Relaxed structures: In0.1875Ga0.8125As/Al0.5625Ga0.4375As0.375P0.625 on GaAs(001)

Each layer is strained to the substrate's lattice, and an alloy is one quasirandom cell.

A superlattice of the two layers (Al15As31Ga29In4P17), relaxed in r2SCAN:
96
Lattice="7.9917 0 0 0 7.9917 0 0 0 33.6495" pbc="T T T"
In 0.003 0.001 0.71
Ga 4.003 3.997 0.698
Ga 7.984 3.999 0.717
Ga 3.995 7.991 0.689
As 2.02 3.997 2.132
As 5.972 3.999 2.147
As 2.111 0.001 2.213
As 5.883 0 2.212
Ga 2.053 2.017 3.59
Ga 5.938 2.013 3.594
Ga 2.054 5.977 3.59
Ga 5.938 5.982 3.595
As 0.001 1.999 4.899
As 0.001 5.995 4.9
As 3.995 2.01 5.106
As 3.995 5.983 5.106
In 0 0.001 6.536
Ga 3.995 0.001 6.548
In 0 3.996 6.536
Ga 3.996 3.996 6.542
As 2.089 0 8.079
As 5.902 0 8.08
As 2.103 3.996 8.059
As 5.888 3.996 8.059
Ga 2.052 2.011 9.483
Ga 5.939 2.011 9.485
Ga 2.052 5.981 9.483
Ga 5.939 5.981 9.485
As 0.001 2.083 10.819
As 0.001 5.909 10.819
As 3.994 1.994 10.98
As 3.994 5.998 10.98
Ga 0.003 3.996 12.337
Ga 3.995 0 12.411
In 7.99 0 12.36
Ga 3.991 3.996 12.393
As 1.985 3.995 13.807
As 6.005 3.995 13.787
As 2.076 0 13.903
As 5.914 0 13.903
Ga 2.003 2.02 15.276
Ga 5.986 2.031 15.262
Ga 2.003 5.971 15.275
Ga 5.986 5.959 15.26
As 4.001 2.023 16.702
As 7.984 2.011 16.683
As 4.002 5.966 16.7
As 7.983 5.98 16.68
Ga 3.997 3.996 18.144
Al 7.988 3.997 18.119
Al 4.037 7.989 18.088
Al 7.948 7.989 18.077
P 5.999 -0.001 19.449
As 1.991 0.001 19.455
P 1.987 3.993 19.456
P 6.003 3.995 19.458
Al 1.991 2.048 20.828
Al 6 2.002 20.779
Ga 1.993 5.941 20.825
Al 6 5.989 20.777
P 4.009 2.013 22.104
P 7.977 2.013 22.133
P 4.009 5.979 22.107
P 7.977 5.979 22.135
Ga 3.997 0 23.409
Al 7.987 0 23.437
Ga 4.043 3.996 23.452
Ga 7.943 3.997 23.487
As 2.011 0 24.838
As 2.015 3.996 24.846
P 5.975 3.996 24.842
As 5.979 7.99 24.842
Al 5.948 2.046 26.208
Al 5.947 5.944 26.208
Ga 2.049 1.997 26.262
Ga 2.048 5.994 26.262
P 4.016 2.004 27.604
As 7.975 2.011 27.607
P 4.016 5.986 27.603
As 7.974 5.98 27.606
Ga 3.998 3.996 28.942
Al 4.047 7.99 28.93
Al 0 3.997 29.036
Al 7.939 7.99 28.999
As 2.013 0.003 30.323
P 5.977 0 30.347
P 2.033 3.992 30.303
P 5.961 3.995 30.309
Al 5.972 5.971 31.65
Al 5.97 2.021 31.652
Al 2.024 2.056 31.684
Ga 2.027 5.935 31.676
P 7.986 2.106 32.935
P 7.988 5.89 32.937
P 4.004 2.006 33.015
P 4.005 5.986 33.015
